Relaxed structures: Fm-3m Cu(110) on Pm-3m CsCl(110)

8 cells of Cu(110) on 3 of CsCl(110), with [001] along [1-11]; the film is strained by −0.7% and −0.7% in the plane and +0.8% along its normal. The learned potential PET-MAD placed the film on the substrate, for up to three pairs of terminations. DFT then relaxed up to 6 Å on each side of the interface, with the rest of the substrate held and the rest of the film rigid, and the same atoms of each slab alone.

The interface (Cl21Cs21Cu80), relaxed in r2SCAN+rVV10:
122
Lattice="4.0925 5.7877 0 -8.185 5.7877 0 0 0 44.8" pbc="T T F"
Cl -2.046 2.89 6.827
Cs -8.181 5.787 6.807
Cs -4.089 5.787 6.807
Cs 0.004 5.787 6.807
Cl -6.138 8.677 6.827
Cl -2.046 8.677 6.827
Cs -4.085 2.9 9.695
Cs 0.008 2.9 9.695
Cl -6.141 5.788 9.673
Cl -2.049 5.788 9.673
Cl 2.044 5.788 9.673
Cs -4.085 8.688 9.695
Cs 0 0 12.606
Cl -2.046 2.894 12.606
Cl 2.046 2.894 12.606
Cs -4.093 5.788 12.606
Cs 0 5.788 12.606
Cl -2.046 8.681 12.606
Cs -4.092 2.894 15.499
Cs 0 2.894 15.499
Cl -6.139 5.788 15.499
Cl -2.046 5.788 15.499
Cl 2.046 5.788 15.499
Cs -4.093 8.681 15.499
Cs 0 0 18.393
Cl -2.046 2.894 18.393
Cl 2.046 2.894 18.393
Cs -4.093 5.788 18.393
Cs 0 5.788 18.393
Cl -2.046 8.681 18.393
Cl -6.146 5.759 21.227
Cl -2.041 5.839 21.224
Cl 2.046 5.787 21.216
Cs -4.07 2.897 21.299
Cs 0.001 2.903 21.262
Cs -4.112 8.69 21.31
Cs -0.035 0.057 24.031
Cs -4.093 5.784 23.986
Cs 0.026 5.769 24.041
Cl 1.932 2.801 24.243
Cl -1.95 2.998 24.154
Cl -2.05 8.712 24.466
Cu 1.168 2.295 26.711
Cu -1.047 3.62 26.75
Cu -0.955 8.033 26.801
Cu -3.018 9.448 26.792
Cu 3.087 5.099 26.948
Cu 1.127 6.604 26.938
Cu -3.02 5.119 26.965
Cu -5.04 6.582 26.966
Cu -0.907 1.527 28.007
Cu 1.028 4.385 28.005
Cu -0.955 5.845 27.98
Cu -7.107 5.856 27.975
Cu -3.032 2.952 28.075
Cu -5.075 4.396 28.052
Cu -2.99 7.303 28.059
Cu -5.036 8.748 28.073
Cu 1.098 2.228 29.263
Cu -0.978 3.684 29.278
Cu -0.964 8.008 29.299
Cu -3.01 9.482 29.294
Cu -3.012 5.132 29.374
Cu 3.119 5.133 29.358
Cu -5.056 6.568 29.372
Cu 1.093 6.566 29.354
Cu -0.951 1.527 30.576
Cu -3.009 2.953 30.604
Cu -5.064 4.388 30.598
Cu 1.069 4.385 30.574
Cu -0.959 5.848 30.574
Cu -7.108 5.854 30.573
Cu -3.003 7.313 30.6
Cu -5.059 8.746 30.604
Cu 1.08 2.23 31.862
Cu -0.963 3.683 31.865
Cu -3.009 5.132 31.882
Cu 3.124 5.133 31.875
Cu -5.059 6.569 31.881
Cu 1.086 6.567 31.875
Cu -0.961 8.015 31.868
Cu -3.014 9.475 31.867
Cu -0.965 1.51 33.147
Cu -3.011 2.957 33.147
Cu -5.057 4.404 33.147
Cu 1.082 4.403 33.147
Cu -7.103 5.85 33.147
Cu -0.965 5.85 33.147
Cu -3.011 7.297 33.147
Cu -5.057 8.744 33.147
Cu 1.081 2.233 34.393
Cu -0.965 3.68 34.393
Cu -3.011 5.127 34.393
Cu 3.128 5.127 34.393
Cu -5.058 6.574 34.393
Cu 1.081 6.574 34.393
Cu -0.965 8.021 34.393
Cu -3.011 9.467 34.393
Cu -0.963 1.508 35.638
Cu -3.009 2.955 35.638
Cu -5.055 4.402 35.638
Cu 1.083 4.402 35.638
Cu -7.101 5.849 35.638
Cu -0.963 5.849 35.638
Cu -3.009 7.296 35.638
Cu -5.055 8.743 35.638
Cu 1.082 2.229 36.934
Cu -0.964 3.676 36.934
Cu -3.01 5.123 36.934
Cu 3.128 5.123 36.934
Cu -5.057 6.57 36.934
Cu 1.082 6.57 36.934
Cu -0.964 8.017 36.934
Cu -3.01 9.464 36.934
Cu -0.965 1.505 38.083
Cu -3.012 2.952 38.083
Cu -5.058 4.399 38.083
Cu 1.081 4.399 38.083
Cu -7.104 5.846 38.083
Cu -0.965 5.846 38.083
Cu -3.012 7.293 38.083
Cu -5.058 8.74 38.083

The strained slab of Fm-3m Cu(110) alone (Cu80), relaxed in r2SCAN+rVV10:
80
Lattice="4.0925 5.7877 0 -8.185 5.7877 0 0 0 25.6" pbc="T T F"
Cu 1.077 2.234 7.159
Cu -0.968 3.682 7.159
Cu -3.014 5.129 7.159
Cu 3.124 5.127 7.16
Cu -5.061 6.575 7.16
Cu 1.077 6.574 7.159
Cu -0.97 8.02 7.159
Cu -3.015 9.468 7.16
Cu -0.969 1.511 8.316
Cu -3.015 2.957 8.315
Cu -5.061 4.404 8.316
Cu 1.078 4.404 8.317
Cu -7.107 5.851 8.316
Cu -0.969 5.851 8.317
Cu -3.015 7.298 8.318
Cu -5.061 8.745 8.317
Cu 1.078 2.234 9.615
Cu -0.969 3.68 9.615
Cu -3.015 5.127 9.615
Cu 3.124 5.128 9.615
Cu -5.061 6.575 9.615
Cu 1.078 6.575 9.615
Cu -0.968 8.022 9.615
Cu -3.015 9.469 9.615
Cu -0.968 1.511 10.872
Cu -3.014 2.958 10.872
Cu -5.061 4.404 10.872
Cu 1.078 4.404 10.871
Cu -7.107 5.851 10.872
Cu -0.968 5.851 10.871
Cu -3.015 7.298 10.872
Cu -5.061 8.745 10.872
Cu 1.078 2.234 12.158
Cu -0.968 3.681 12.158
Cu -3.014 5.128 12.158
Cu 3.124 5.128 12.158
Cu -5.06 6.575 12.158
Cu 1.078 6.575 12.158
Cu -0.968 8.022 12.158
Cu -3.014 9.469 12.158
Cu -0.968 1.511 13.428
Cu -3.014 2.958 13.428
Cu -5.06 4.404 13.428
Cu 1.078 4.404 13.428
Cu -7.106 5.851 13.428
Cu -0.968 5.851 13.428
Cu -3.014 7.298 13.428
Cu -5.06 8.745 13.428
Cu 1.078 2.234 14.673
Cu -0.968 3.681 14.673
Cu -3.014 5.128 14.673
Cu 3.124 5.128 14.673
Cu -5.061 6.575 14.673
Cu 1.078 6.575 14.673
Cu -0.968 8.021 14.673
Cu -3.014 9.468 14.673
Cu -0.966 1.509 15.919
Cu -3.012 2.956 15.919
Cu -5.059 4.403 15.919
Cu 1.08 4.403 15.919
Cu -7.105 5.85 15.919
Cu -0.966 5.85 15.919
Cu -3.012 7.297 15.919
Cu -5.058 8.744 15.919
Cu 1.079 2.23 17.214
Cu -0.967 3.677 17.214
Cu -3.014 5.124 17.214
Cu 3.125 5.124 17.214
Cu -5.06 6.571 17.214
Cu 1.079 6.571 17.214
Cu -0.967 8.018 17.214
Cu -3.013 9.465 17.214
Cu -0.969 1.506 18.364
Cu -3.015 2.953 18.364
Cu -5.061 4.4 18.364
Cu 1.078 4.4 18.364
Cu -7.107 5.847 18.364
Cu -0.969 5.847 18.364
Cu -3.015 7.293 18.364
Cu -5.061 8.74 18.364
